Relaxed structures: amorphous SiO2/HfO2 with an oxide layer of 75% Gd and 25% Sc

Each slab has the added oxide between SiO2 below and HfO2 above. Learned potentials melted, quenched and relaxed it. DFT then relaxed only its middle, for up to 12 steps.

A slab (Gd6Hf24O108Sc2Si24), relaxed in r2SCAN:
164
Lattice="10.5 0 0 0 10.5 0 0 0 29" pbc="T T F"
O 4.413 2.258 5.244
O 3.94 5.146 5.294
O 2.058 3.404 5.433
O 4.41 7.723 5.548
O 5.436 10.142 5.635
O 2.868 0.084 5.705
O 1.858 6.798 5.703
Si 3.628 3.621 5.778
O 9.622 7.086 5.752
O 0.536 1.276 5.941
O 7.02 7.79 5.91
Si 4.308 0.776 5.993
Si 3.434 6.524 6.03
O 0.703 9.109 6.122
Si 5.616 8.594 6.199
O 10.113 3.799 6.274
Si 0.883 2.815 6.362
O 7.891 5.193 6.383
Si 0.564 7.515 6.38
Si 1.424 10.497 6.441
Si 8.194 6.815 6.503
Si 8.693 3.921 7.047
O 8.135 2.381 7.095
O 3.928 3.719 7.367
O 4.317 1.161 7.584
O 3.536 6.479 7.64
O 5.439 8.671 7.816
O 1.507 2.741 7.878
O 0.491 7.145 7.976
O 1.609 0.13 8.063
O 6.822 0.281 8.112
O 8.406 7.182 8.084
Si 4.563 2.6 8.321
Si 7.302 1.797 8.379
O 6.127 2.892 8.419
O 8.848 4.271 8.607
Si 1.221 1.483 8.865
O 10.084 1.591 9.011
Si 9.74 7.282 9.023
Si 6.03 9.64 8.966
Si 3.586 6.49 9.225
O 5.191 6.465 9.515
O 4.026 2.777 9.834
O 2.812 7.78 9.838
O 9.825 8.734 9.769
O 7.789 1.755 9.93
O 2.988 5.168 9.932
O 6.866 8.462 9.88
Si 8.912 4.807 10.094
O 9.949 6.075 10.132
O 5.061 10.266 10.098
O 1.747 1.58 10.337
Si 6.446 6.958 10.347
Si 9.321 1.857 10.404
O 7.576 5.711 10.5
Si 3.625 3.984 10.841
O 9.382 3.473 10.967
Si 10.127 9.451 11.23
O 9.751 0.601 11.387
Si 2.391 8.198 11.371
O 1.276 9.44 11.436
O 4.992 4.556 11.55
Si 4.779 10.097 11.717
O 6.054 6.983 11.95
O 3.777 8.816 11.982
O 2.63 3.633 12.078
O 1.834 6.945 12.173
O 9.376 8.583 12.321
O 4.053 0.856 12.368
O 6.213 9.811 12.446
Gd 2.061 1.493 12.457
Si 5.504 5.592 12.677
Gd 8.434 6.811 13.05
O 6.807 5.076 13.479
Gd 2.071 5.37 13.615
O 4.334 5.82 13.792
Si 6.561 9.582 14.013
O 7.268 8.136 14.325
O 7.544 0.198 14.634
O 2.524 1.739 14.701
O 0.72 4.116 14.847
O 5.141 9.536 14.833
O 9.311 6.402 15.003
O 5.395 2.154 15.068
O 1.909 7.046 15.133
Gd 5.751 4.326 15.372
Hf 4.019 0.72 15.608
Gd 4.025 7.531 15.588
O 7.774 3.302 15.838
O 5.944 6.434 16.036
Hf 7.088 1.45 16.067
Sc 9.64 4.219 16.139
Sc 1.935 3.048 16.185
O 3.023 9.47 16.214
O 3.506 4.566 16.326
Hf 7.709 7.321 16.261
Hf 0.415 7.247 16.374
O 9.294 8.557 16.583
O 0.169 2.694 17.049
O 5.483 0.811 17.16
O 8.403 5.773 17.233
O 3.009 1.369 17.268
O 0.501 5.525 17.325
O 8.154 0.928 17.715
O 4.11 6.977 17.856
O 0.604 0.259 17.965
O 1.128 8.197 17.97
Hf 2.332 9.793 18.02
Hf 3.693 4.882 18.316
O 7.042 7.918 18.252
O 4.814 3.332 18.52
Gd 9.33 9.63 18.489
O 2.059 3.651 18.562
O 7.399 3.929 18.769
Hf 4.494 1.427 18.898
O 4.205 9.609 18.879
Hf 0.811 2.002 18.992
Hf 7.773 5.786 19.101
Hf 5.154 7.894 19.185
Hf 8.013 2.205 19.34
Hf 0.71 5.129 19.293
O 9.984 3.521 19.45
O 2.558 0.967 19.7
O 9.621 0.977 19.834
O 6.295 1.139 19.776
O 2.551 5.851 19.75
O 5.904 6.078 19.784
O 9.595 6.238 19.775
O 0.883 2.281 21.401
O 4.384 2.279 21.398
O 7.885 2.279 21.398
O 0.883 7.532 21.408
O 4.383 7.53 21.403
O 7.888 7.529 21.406
O 0.886 5.006 21.601
O 4.384 5.005 21.599
O 7.887 5.004 21.598
O 0.886 10.254 21.598
O 4.386 10.253 21.595
O 7.89 10.252 21.598
Hf 2.636 0.869 21.883
Hf 6.138 0.867 21.883
Hf 9.637 0.869 21.885
Hf 2.635 6.12 21.891
Hf 6.137 6.118 21.889
Hf 9.636 6.12 21.892
Hf 0.885 3.532 22.986
Hf 4.385 3.53 22.984
Hf 7.886 3.53 22.985
Hf 0.886 8.785 22.991
Hf 4.386 8.783 22.987
Hf 7.888 8.782 22.989
O 2.638 2.238 23.354
O 6.136 2.238 23.352
O 9.633 2.236 23.357
O 2.635 4.678 23.414
O 6.136 4.678 23.412
O 9.636 4.677 23.414
O 2.641 7.489 23.363
O 6.133 7.49 23.358
O 9.634 7.487 23.366
O 2.635 9.931 23.411
O 6.138 9.93 23.41
O 9.638 9.929 23.414

A slab (Gd6Hf24O108Sc2Si24), relaxed in r2SCAN:
164
Lattice="10.5 0 0 0 10.5 0 0 0 29" pbc="T T F"
O 0.461 9.756 5.303
O 0.655 1.933 5.408
O 9.621 7.134 5.498
O 3.019 0.403 5.736
O 9.746 4.379 5.802
Si 1.363 0.512 5.912
Si 9.87 8.713 5.997
O 8.379 9.39 5.986
Si 10.28 2.947 6.393
Si 9.252 5.818 6.446
O 5.738 10.232 6.416
Si 4.124 10.233 6.793
O 8.962 2.128 6.931
O 7.651 5.815 6.851
O 4.944 6.432 6.929
O 3.642 8.702 6.854
Si 7.14 9.61 7.043
O 2.16 6.698 7.392
O 0.056 8.493 7.449
O 1.25 0.537 7.529
Si 6.43 6.566 7.644
Si 3.674 7.267 7.565
O 0.745 3.134 7.709
O 6.796 8.162 7.707
O 10.139 5.967 7.802
Si 0.728 7.141 8.045
O 7.773 0.113 8.157
O 4.055 0.388 8.287
Si 8.644 1.46 8.383
Si 0.999 1.764 8.565
O 7.75 2.619 9.107
O 10.048 1.332 9.218
O 6.143 5.999 9.166
O 3.961 7.389 9.16
O 2.263 1.772 9.594
O 0.618 7.504 9.608
Si 3.406 0.581 9.767
Si 4.972 6.535 10.135
O 2.619 9.823 10.432
O 4.664 0.854 10.744
Si 7.57 2.915 10.682
O 4.168 5.35 10.922
O 6.367 3.94 10.999
Si 10.309 7.495 11.033
O 6.64 9.59 11.124
O 8.678 7.89 11.195
O 7.206 1.493 11.331
O 9.001 3.335 11.331
O 5.825 7.25 11.366
Si 5.989 0.493 11.624
O 0.074 6.029 11.571
Si 7.183 8.218 11.778
Si 5.042 4.267 11.881
O 0.692 8.612 11.858
Si 2.201 9.221 11.894
O 4.177 3.028 12.347
O 3.295 8.124 12.389
O 2.031 0.041 12.938
O 10.128 1.447 12.919
Si 9.372 2.924 12.855
Gd 1.481 5.426 12.96
O 5.708 0.592 13.214
O 5.438 5.186 13.174
O 6.834 8.26 13.373
O 10.484 3.897 13.534
O 8.076 5.864 13.521
Hf 4.856 7.22 13.468
O 7.954 2.892 13.672
Si 0.683 0.58 13.82
Gd 3.78 1.747 14.085
O 3.27 6.204 14.287
O 0.229 6.69 14.392
O 10.384 9.802 14.385
O 2.654 3.706 14.477
Si 9.151 6.247 14.593
Sc 7.227 1.242 14.681
O 4.661 8.866 14.698
Gd 6.764 4.494 14.925
O 1.4 1.432 15.005
Si 3.199 4.95 15.35
O 5.652 2.2 15.367
O 5.862 6.65 15.389
O 8.777 7.616 15.537
Sc 6.849 8.395 15.566
O 9.035 5.017 15.686
Hf 0.229 8.441 15.719
O 8.966 1.759 15.787
Gd 0.255 3.383 15.751
O 2.177 8.354 15.75
Si 3.639 8.986 15.939
O 4.526 4.727 16.208
O 3.431 0.063 16.334
O 1.912 5.193 16.306
O 7.137 10.313 16.314
O 4.477 8.34 17.172
O 0.11 9.933 17.274
O 6.898 4.787 17.412
Gd 5.34 0.942 17.508
Hf 5.347 6.143 17.496
Hf 8.873 0.912 17.591
O 0.231 2.008 17.626
O 3.358 2.194 17.605
O 0.15 7.35 17.598
O 6.99 7.541 17.584
Hf 1.871 0.791 17.729
O 0.019 4.59 17.779
Gd 8.731 5.93 17.809
O 7.208 2.046 17.868
Hf 1.569 5.892 18.158
O 3.448 6.469 18.176
O 2.144 9.655 18.842
O 8.657 9.726 18.87
O 5.079 4.548 19.033
Hf 10.485 8.659 19.138
O 5.339 9.746 19.107
Hf 6.871 3.497 19.158
Hf 3.681 8.305 19.161
Hf 10.473 3.244 19.282
Hf 3.565 3.269 19.278
Hf 6.99 8.639 19.261
O 1.88 4.402 19.446
O 8.664 4.361 19.443
O 1.805 1.806 19.637
O 9.079 1.775 19.605
O 5.259 2.054 19.646
O 5.428 7.197 19.646
O 1.673 7.317 19.699
O 8.909 7.337 19.664
O 0.081 3.099 21.304
O 3.578 3.1 21.301
O 7.08 3.101 21.302
O 0.084 8.351 21.298
O 3.582 8.35 21.299
O 7.084 8.352 21.299
O 0.081 0.572 21.498
O 3.58 0.573 21.494
O 7.083 0.575 21.496
O 0.078 5.823 21.498
O 3.582 5.823 21.497
O 7.079 5.823 21.497
Hf 1.83 1.687 21.786
Hf 5.332 1.688 21.784
Hf 8.832 1.688 21.787
Hf 1.83 6.937 21.782
Hf 5.331 6.939 21.783
Hf 8.828 6.937 21.784
Hf 0.079 4.351 22.888
Hf 3.58 4.351 22.886
Hf 7.078 4.351 22.886
Hf 0.081 9.599 22.885
Hf 3.58 9.601 22.884
Hf 7.082 9.602 22.884
O 1.831 0.246 23.312
O 5.33 0.247 23.308
O 8.83 0.248 23.313
O 1.831 3.055 23.259
O 5.33 3.055 23.256
O 8.832 3.056 23.259
O 1.83 5.497 23.309
O 5.33 5.497 23.311
O 8.827 5.497 23.312
O 1.83 8.305 23.253
O 5.333 8.307 23.254
O 8.831 8.306 23.255

A slab (Gd6Hf24O108Sc2Si24), relaxed in r2SCAN:
164
Lattice="10.5 0 0 0 10.5 0 0 0 29" pbc="T T F"
O 3.448 8.718 5.155
O 0.634 7.739 5.31
O 6.03 9.548 5.285
O 8.596 8.468 5.643
O 4.009 0.845 5.752
O 7.993 0.663 5.917
Si 2.166 7.961 5.881
Si 4.506 9.771 5.866
O 9.42 3.087 6.035
O 9.349 5.873 6.127
O 2.666 6.396 6.107
Si 7.485 9.611 6.058
O 3.148 3.468 6.219
Si 9.773 7.464 6.199
O 10.472 0.589 6.301
Si 9.185 1.55 6.595
Si 3.411 1.947 6.814
Si 9.834 4.478 6.84
Si 2.521 4.906 6.815
O 0.948 4.583 6.989
O 1.863 9.152 6.995
Si 1.078 0.036 7.357
O 2.069 1.305 7.472
O 4.611 9.432 7.464
O 7.209 9.273 7.621
O 10.144 7.732 7.776
O 4.399 2.02 8.111
O 8.902 1.745 8.195
O 3.348 5.159 8.172
O 9.188 4.302 8.329
Si 5.838 8.989 8.419
O 0.243 10.16 8.697
O 5.655 7.423 8.807
Si 10.143 8.702 9.102
Si 9.169 2.961 9.251
Si 3.399 4.956 9.743
Si 4.123 2.124 9.75
O 5.798 9.75 9.857
O 3.14 3.394 10.041
O 8.845 9.078 10.026
O 0.044 3.014 10.131
Si 5.875 6.511 10.132
O 0.518 7.817 10.109
O 4.907 5.248 10.195
O 3.359 0.824 10.34
O 7.96 2.859 10.287
O 2.46 6.112 10.32
O 7.339 5.933 10.399
O 5.468 2.342 10.633
O 2.851 8.784 10.659
Si 1.875 7.5 10.868
O 5.415 7.538 11.348
Si 6.823 2.77 11.414
Si 5.756 9.151 11.369
Si 3.092 10.204 11.474
Si 8.655 8.752 11.624
Si 0.101 3.604 11.673
O 9.566 4.886 11.721
O 8.753 7.165 11.794
Si 8.056 5.563 11.885
O 1.554 4.219 12.119
O 6.822 4.252 12.134
O 7.193 9.335 12.066
O 4.542 9.799 12.238
O 1.673 7.295 12.452
O 2.039 -0.001 12.611
O 7.172 1.674 12.568
O 10.159 2.505 12.703
O 9.733 9.198 12.731
O 3.772 5.42 13.239
Si 2.509 4.35 13.441
Sc 3.608 7.428 13.388
Gd 0.076 0.618 13.519
Gd 10.208 6.836 13.493
O 7.987 5.817 13.556
O 3.159 2.959 13.909
O 5.495 7.463 14.13
Si 7.155 1.565 14.221
Gd 5.983 5.187 14.201
O 1.503 5.048 14.569
O 6.12 0.372 14.687
O 6.386 2.953 14.687
O 8.6 1.298 14.897
O 2.518 7.75 15.003
Sc 4.474 2.529 15.309
Hf 6.124 8.946 15.335
O 0.758 0.564 15.542
O 10.481 7.183 15.599
O 4.436 4.434 16.02
Hf 1.673 6.306 16.093
O 7.763 8.394 16.074
Gd 2.41 9.796 16.148
O 3.813 1.077 16.441
O 4.499 8.617 16.36
Gd 9.664 1.151 16.988
Gd 9.395 7.936 17.493
O 3.099 6.434 17.63
O 0.835 9.219 17.634
O 0.489 2.866 17.843
O 8.384 5.836 17.812
O 0.56 5.896 17.825
O 5.476 2.794 17.945
O 8.345 2.755 18.035
Hf 4.515 4.683 18
O 5.674 6.316 18
O 5.866 9.704 18.069
Hf 4.637 0.887 18.254
Hf 4.478 8.033 18.32
O 3.272 9.815 18.342
O 8.67 10.204 18.314
Hf 9.593 4.369 18.422
O 2.888 4.391 19.156
O 3.296 1.66 19.401
Hf 6.935 2.893 19.449
Hf 1.802 6.194 19.44
Hf 7.158 6.201 19.448
Hf 1.654 2.667 19.49
O 8.232 7.86 19.47
Hf 1.598 9.485 19.47
Hf 7.241 9.595 19.497
O 2.988 7.819 19.718
O 0.679 0.855 19.91
O 6.135 1.004 19.88
O 5.697 4.497 19.857
O 8.244 4.455 19.93
O 0.484 7.837 19.942
O 0.462 4.452 19.988
O 5.761 7.956 19.969
O 1.694 2.691 21.593
O 6.944 2.681 21.594
O 1.696 6.179 21.588
O 6.945 6.183 21.591
O 1.696 9.682 21.592
O 6.946 9.677 21.593
O 4.418 2.68 21.787
O 9.667 2.685 21.784
O 4.42 6.18 21.784
O 9.67 6.183 21.781
O 4.42 9.679 21.784
O 9.672 9.686 21.786
Hf 0.284 0.936 22.077
Hf 5.535 0.93 22.077
Hf 0.287 4.434 22.074
Hf 5.535 4.432 22.076
Hf 0.287 7.932 22.072
Hf 5.538 7.93 22.077
Hf 2.95 2.682 23.175
Hf 8.2 2.682 23.177
Hf 2.951 6.18 23.172
Hf 8.204 6.181 23.174
Hf 2.951 9.679 23.174
Hf 8.202 9.68 23.175
O 1.658 0.937 23.546
O 6.907 0.931 23.547
O 1.659 4.438 23.55
O 6.91 4.434 23.547
O 1.66 7.931 23.544
O 4.098 0.928 23.599
O 9.348 0.933 23.602
O 4.1 4.431 23.6
O 9.351 4.433 23.6
O 4.1 7.93 23.601
O 6.91 7.932 23.55
O 9.352 7.931 23.596

A slab (Gd6Hf24O108Sc2Si24), relaxed in r2SCAN:
164
Lattice="10.5 0 0 0 10.5 0 0 0 29" pbc="T T F"
O 0.962 0.732 5.248
O 6.463 9.793 5.195
O 8.982 10.395 5.255
O 8.366 7.775 5.433
O 3.79 0.089 5.476
O 9.45 2.54 5.496
O 7.145 3.904 5.575
O 9.337 5.275 5.806
Si 7.912 9.303 5.774
Si 9.97 1.032 5.856
O 4.889 5.607 5.879
O 4.597 8.189 5.923
Si 5.062 9.721 6.033
Si 2.286 0.317 6.112
O 4.737 3.018 6.119
Si 8.681 3.822 6.143
Si 5.747 4.28 6.31
Si 9.066 6.73 6.487
Si 4.341 6.861 6.784
O 0.046 7.358 6.817
O 1.889 9.407 6.824
O 2.49 1.681 6.986
O 2.732 6.909 7.129
Si 3.699 2.698 7.308
Si 1.471 7.931 7.381
O 7.829 9.237 7.407
O 9.979 0.842 7.472
O 5.452 10.163 7.572
O 8.011 6.479 7.747
O 8.748 3.639 7.763
O 3.157 4.156 7.849
O 6.177 4.528 7.861
O 5.326 6.929 8.093
O 4.516 2.015 8.527
O 0.675 4.201 8.487
Si 6.609 5.971 8.468
Si 6.807 9.943 8.462
O 1.367 8.266 8.95
Si 9.473 0.798 9.004
Si 9.743 3.695 9.037
O 7.848 0.559 9.081
Si 2.175 4.289 9.17
O 2.587 0.264 9.598
O 9.804 2.213 9.676
Si 3.515 1.625 9.819
O 6.242 9.163 9.758
O 10.413 10.233 9.8
Si 1.431 9.617 9.868
O 2.495 2.885 9.997
O 2.317 5.574 10.109
O 6.767 5.9 10.051
O 9.228 4.621 10.249
O 4.423 1.45 11.147
O 1.743 8.895 11.264
Si 6.178 9.021 11.36
Si 7.01 6.296 11.565
Sc 1.6 6.742 11.598
O 7.305 7.895 11.73
Si 9.469 4.631 11.874
O 4.776 8.353 11.901
O 6.323 10.434 12.114
O 0.26 5.496 12.208
O 8.134 5.505 12.389
O 5.686 5.965 12.483
Si 5.122 0.989 12.553
O 9.48 3.219 12.591
Si 4.609 7.124 12.985
O 3.05 6.791 13.06
Gd 2.144 9.552 13.344
O 0.626 7.897 13.406
O 4.052 0.314 13.538
O 5.837 2.147 13.454
O 1.451 0.905 14.242
Gd 10.112 1.946 14.159
O 5.129 7.33 14.5
Sc 7 6.301 14.652
O 8.126 7.999 14.664
O 8.344 0.874 14.824
Hf 10.161 7.351 14.921
O 9.058 5.553 15.05
Hf 6.596 1.871 15.239
O 2.869 9.162 15.404
O 7.664 3.497 15.61
Gd 3.195 0.746 15.731
Hf 8.126 9.591 15.818
O 10.154 9.15 15.944
O 6.241 0.005 15.955
O 0.975 6.346 16.026
Gd 3.171 7.1 15.971
O 10.181 3.139 16.055
Si 8.991 4.289 16.064
O 6.522 6.029 16.434
O 5.238 2.525 16.689
O 1.433 0.834 17.382
O 3.789 5.184 17.423
O 7.62 8.713 17.513
O 9.058 4.84 17.605
O 1.866 7.915 17.73
O 3.962 0.508 17.771
O 9.427 0.656 17.789
O 4.528 7.766 17.828
Hf 0.431 9.524 17.949
Hf 0.288 2.398 18.047
O 1.061 4.235 18.024
Hf 5.491 5.936 18.081
Hf 0.56 6.193 18.086
O 9.841 7.775 18.075
Gd 5.677 9.688 18.09
Si 5.598 2.572 18.285
O 6.677 1.389 18.572
O 6.394 3.986 18.634
Gd 2.863 4.332 19.318
O 7.146 6.338 19.332
Hf 2.929 0.713 19.407
Hf 8.245 4.618 19.439
Hf 3.111 7.854 19.413
Hf 8.333 7.968 19.374
Hf 8.323 0.676 19.474
O 1.658 2.281 19.534
O 4.45 2.509 19.5
O 1.795 9.592 19.504
O 9.299 2.671 19.609
O 1.813 6.286 19.629
O 7.159 9.58 19.825
O 9.726 9.634 19.821
O 9.647 6.014 19.879
O 4.428 6.158 19.919
O 4.32 9.581 19.946
O 3.258 0.858 21.532
O 8.511 0.864 21.517
O 3.259 4.348 21.538
O 8.511 4.36 21.518
O 3.261 7.846 21.531
O 8.513 7.858 21.515
O 0.536 0.86 21.727
O 5.782 0.86 21.715
O 0.537 4.358 21.73
O 5.784 4.358 21.721
O 0.539 7.861 21.722
O 5.785 7.856 21.711
Hf 4.664 2.608 22.017
Hf 9.921 2.61 22.009
Hf 4.666 6.106 22.016
Hf 9.922 6.11 22.005
Hf 4.668 9.606 22.009
Hf 9.923 9.61 22.006
Hf 2.004 0.856 23.118
Hf 7.252 0.861 23.1
Hf 2.002 4.355 23.122
Hf 7.256 4.36 23.102
Hf 2.004 7.855 23.116
Hf 7.255 7.859 23.097
O 0.852 2.607 23.546
O 3.295 2.6 23.495
O 6.103 2.61 23.537
O 8.543 2.614 23.474
O 0.851 6.11 23.543
O 3.294 6.104 23.491
O 6.104 6.113 23.537
O 8.543 6.114 23.469
O 0.853 9.608 23.544
O 3.295 9.601 23.479
O 6.104 9.61 23.53
O 8.543 9.611 23.467

A slab (Gd6Hf24O108Sc2Si24), relaxed in r2SCAN:
164
Lattice="10.5 0 0 0 10.5 0 0 0 29" pbc="T T F"
O 3.967 4.629 5.156
O 3.258 1.998 5.391
O 1.226 3.705 5.447
O 4.621 7.228 5.489
Si 2.859 3.557 5.751
O 6.643 5.344 5.819
Si 5.016 5.669 5.903
O 9.648 1.973 6.22
O 9.304 4.615 6.199
O 6.356 9.007 6.154
O 3.869 9.921 6.208
O 8.404 7.239 6.257
Si 10.417 3.417 6.43
Si 4.815 8.59 6.423
O 8.76 9.915 6.381
Si 3.644 0.997 6.638
Si 8.084 5.656 6.584
Si 7.81 8.662 6.786
Si 8.967 0.831 7.168
O 5.014 1.647 7.227
O 2.965 3.715 7.363
O 4.716 5.544 7.481
O 7.546 1.38 7.727
O 2.458 1.23 7.78
O 0.539 3.223 7.949
O 4.599 8.04 7.952
O 2.336 6.853 8.136
O 8.011 5.58 8.213
Si 2.073 2.758 8.315
Si 6.07 1.26 8.374
Si 3.93 6.607 8.379
O 7.625 8.585 8.419
O 9.85 0.458 8.463
O 5.637 10.237 8.742
O 10.43 6.488 8.936
O 0.984 8.976 9.028
Si 1.219 7.386 9.183
O 5.984 2.389 9.494
Si 9.058 5.8 9.458
Si 6.59 9.131 9.568
Si 0.205 10.235 9.634
O 2.52 3.258 9.775
O 3.953 6.259 9.971
O 9.369 4.399 10.203
O 6.251 5.051 10.168
O 1.199 0.875 10.277
O 5.971 7.803 10.261
O 8.268 6.709 10.55
Si 6.162 3.517 10.612
O 1.625 7.107 10.711
O 7.183 9.987 10.839
Si 6.687 6.471 10.882
O 9.988 9.606 10.963
Si 3.058 3.556 11.25
Si 3.018 6.537 11.308
O 4.686 3.269 11.394
O 7.448 3.131 11.507
Si 9.032 3.67 11.631
Si 0.954 1.574 11.737
O 10.103 2.425 11.655
O 2.754 4.995 11.87
O 2.332 2.388 12.144
O 6.416 6.227 12.442
O 3.493 7.477 12.467
Si 7.196 10.015 12.49
Si 10.188 9.627 12.591
O 0.75 0.402 12.864
Sc 4.803 1.676 12.928
O 9.14 4.523 12.956
O 6.615 0.869 13.111
O 6.462 8.721 13.105
O 8.712 10.009 13.129
O 0.355 8.436 13.416
O 3.818 0.27 13.704
Si 6.537 7.223 13.787
Gd 2.633 8.908 13.94
O 4.675 2.946 14.338
O 7.96 6.927 14.484
O 5.233 6.9 14.661
Gd 8.056 4.211 14.85
O 8.946 2.107 15.213
Gd 4.246 5.036 15.174
Sc 7.865 0.406 15.503
Gd 9.976 7.461 15.456
O 1.994 7.813 15.742
O 2.157 10.434 15.721
Gd 3.958 1.3 15.832
Gd 0.526 1.502 15.928
O 9.359 9.591 15.911
O 6.13 4.474 16.021
O 2.292 3.074 16.052
O 5.917 10.491 16.07
O 9.315 5.205 16.21
Hf 2.213 9.081 17.326
O 3.941 5.247 17.44
O 8.019 0.618 17.546
O 0.261 8.005 17.643
O 4.184 8.096 17.58
O 3.81 0.033 17.782
O 0.657 0.076 17.789
O 0.418 2.725 17.787
O 4.275 2.686 17.759
O 7.659 3.315 17.823
O 7.536 8.411 17.785
Hf 5.684 9.527 17.828
Hf 2.344 4.014 17.914
O 0.791 5.281 17.871
Hf 5.757 4.11 17.962
Hf 9.506 4.259 17.999
Hf 9.328 9.592 18.085
O 5.991 5.828 18.987
O 9.131 5.842 19.147
O 5.927 0.493 19.219
Hf 7.68 1.757 19.247
Hf 4.078 6.858 19.163
Hf 0.698 6.797 19.261
Hf 7.558 7.134 19.333
Hf 0.662 1.429 19.405
Hf 4.035 1.402 19.362
O 2.276 8.189 19.395
O 2.489 5.699 19.523
O 9.344 0.481 19.621
O 2.365 2.967 19.631
O 5.906 3.02 19.748
O 5.77 8.271 19.73
O 2.338 0.481 19.814
O 9.346 3.062 19.77
O 9.315 8.304 19.759
O 0.597 1.902 21.372
O 4.102 1.903 21.377
O 7.599 1.905 21.375
O 0.6 7.152 21.373
O 4.101 7.153 21.375
O 7.595 7.153 21.377
O 0.601 4.428 21.568
O 4.103 4.43 21.568
O 7.596 4.431 21.569
O 0.6 9.68 21.567
O 4.102 9.679 21.569
O 7.598 9.681 21.567
Hf 2.352 3.314 21.855
Hf 5.849 3.313 21.86
Hf 9.349 3.314 21.857
Hf 2.35 8.565 21.854
Hf 5.85 8.563 21.858
Hf 9.349 8.565 21.857
Hf 4.102 0.649 22.959
Hf 0.601 0.652 22.957
Hf 7.601 0.65 22.959
Hf 0.601 5.9 22.956
Hf 4.102 5.899 22.959
Hf 7.599 5.899 22.961
O 2.346 1.945 23.329
O 5.854 1.944 23.335
O 9.352 1.944 23.332
O 2.347 7.194 23.326
O 5.85 7.192 23.333
O 9.352 7.191 23.327
O 5.848 4.749 23.39
O 9.349 4.75 23.383
O 2.353 4.752 23.383
O 2.353 10.004 23.381
O 5.851 10.001 23.386
O 9.349 10.002 23.383

A slab (Gd6Hf24O108Sc2Si24), relaxed in r2SCAN:
164
Lattice="10.5 0 0 0 10.5 0 0 0 30" pbc="T T F"
O 2.502 4.258 5.497
O 5.231 5.897 5.719
O 10.445 3.09 5.915
Si 3.899 4.96 6.146
O 7.493 2.953 6.34
O 7.966 6.501 6.375
Si 1.437 3.488 6.51
O 4.702 3.563 6.474
Si 9.06 3.06 6.855
Si 6.396 6.218 6.863
O 0.376 6.528 6.888
O 3.147 6.063 7.119
O 2.119 2.193 7.174
Si 6.14 3.351 7.223
Si 9.309 6.097 7.258
O 9.16 4.525 7.5
O 5.918 7.503 7.718
O 6.425 4.864 7.8
Si 1.668 5.991 7.809
O 9.197 1.808 7.889
O 1.319 4.409 7.869
O 5.834 2.175 8.292
O 3.481 0.656 8.538
O 5.696 10.062 8.457
Si 2.323 1.757 8.726
O 9.209 6.753 8.707
Si 6.169 8.598 8.878
Si 5.029 0.92 8.957
O 7.749 8.847 9.069
O 0.892 1.212 9.248
O 1.892 6.64 9.289
Si 9.854 1.72 9.371
O 9.762 3.308 9.804
Si 8.792 7.824 9.82
O 2.938 2.671 9.973
O 5.586 8.087 10.307
O 10.302 8.119 10.376
O 5.03 1.164 10.553
Si 0.909 6.907 10.592
O 9.251 0.96 10.67
O 0.199 5.48 11.021
O 7.951 7.256 11.073
Si 3.983 2.246 11.217
Si 9.882 4.093 11.207
Si 6.448 7.635 11.628
O 4.851 3.464 11.775
O 1.843 7.416 11.781
Si 10.086 1.295 12.046
O 0.84 0.283 12.121
O 0.144 2.888 12.129
O 8.524 4.25 12.075
O 5.897 6.319 12.339
O 3.18 1.453 12.408
Sc 6.445 4.462 12.364
O 6.588 8.902 12.648
Si 2.164 0.393 13.088
O 2.847 9.397 13.199
Si 1.923 8.024 13.275
O 9.19 1.211 13.372
O 0.551 8.389 14.006
O 2.647 6.797 14.114
O 6.828 4.001 14.264
Si 6.665 9.001 14.273
Gd 9.569 3.289 14.375
O 1.59 0.761 14.555
Gd 9.712 9.886 14.741
O 0.973 4.537 14.752
O 8.005 8.22 14.78
O 6.904 0.022 14.889
O 5.226 8.488 14.881
Si 2.164 5.553 15.043
O 4.031 2.098 15.307
O 3.692 4.888 15.337
Gd 4.655 0.06 15.749
Si 6.883 4.419 15.808
O 9.887 1.57 15.932
Si 4.046 3.458 16.103
O 6.686 5.976 16.173
O 8.258 3.683 16.279
O 1.951 6.411 16.482
Gd 4.638 6.985 16.477
Gd 1.478 1.441 16.682
O 5.617 3.701 16.722
Sc 8.049 7.588 16.727
Gd 7.797 1.364 16.808
O 9.724 6.404 16.848
O 9.312 9.348 16.911
O 2.862 10.155 17.029
O 2.777 3.369 17.134
O 6.137 8.294 17.33
O 5.869 0.529 17.463
Si 0.664 6.558 17.463
O 3.724 7.728 18.473
O 0.832 7.872 18.501
O 0.803 0.119 18.625
O 4.349 5.257 18.636
O 0.839 5.351 18.599
O 8.034 0.167 18.747
O 0.726 2.839 18.723
O 7.855 2.772 18.734
O 7.741 5.259 18.819
O 8.077 8.048 18.887
Hf 2.597 9.425 18.892
Hf 6.28 9.537 18.871
Hf 9.652 9.446 18.982
O 4.36 2.74 19.07
Hf 2.661 4.038 19.1
Hf 6.017 4.092 19.142
Hf 9.489 4.17 19.074
O 4.403 10.064 19.329
Hf 4.246 6.795 20.189
Hf 0.825 1.524 20.301
Hf 7.72 6.703 20.314
O 2.509 0.439 20.423
Hf 4.404 1.287 20.412
Hf 7.902 1.525 20.363
O 9.602 5.669 20.438
Hf 0.856 6.79 20.393
O 2.567 5.619 20.46
O 5.965 5.616 20.512
O 6.26 0.426 20.577
O 9.642 0.42 20.557
O 6.041 8.121 20.58
O 9.553 3.016 20.733
O 2.503 8.171 20.725
O 9.835 8.242 20.731
O 2.447 2.953 20.778
O 6.226 2.963 20.795
O 0.845 1.809 22.406
O 4.342 1.809 22.407
O 7.844 1.812 22.406
O 0.846 7.06 22.408
O 4.343 7.06 22.41
O 7.847 7.061 22.409
O 0.851 4.337 22.603
O 4.349 4.336 22.603
O 7.85 4.338 22.6
O 0.849 9.585 22.602
O 4.348 9.585 22.603
O 7.849 9.586 22.6
Hf 2.599 3.221 22.892
Hf 6.099 3.222 22.89
Hf 9.599 3.223 22.89
Hf 2.598 8.472 22.894
Hf 6.098 8.473 22.892
Hf 9.598 8.473 22.893
Hf 0.849 0.558 23.99
Hf 4.349 0.558 23.991
Hf 7.85 0.559 23.989
Hf 0.851 5.808 23.993
Hf 4.351 5.806 23.993
Hf 7.851 5.807 23.992
O 2.595 1.851 24.366
O 6.096 1.852 24.362
O 9.596 1.852 24.362
O 2.602 4.659 24.418
O 6.101 4.661 24.416
O 9.6 4.661 24.416
O 2.596 7.101 24.368
O 6.096 7.102 24.364
O 9.599 7.102 24.366
O 2.599 9.91 24.417
O 6.1 9.911 24.416
O 9.599 9.911 24.416
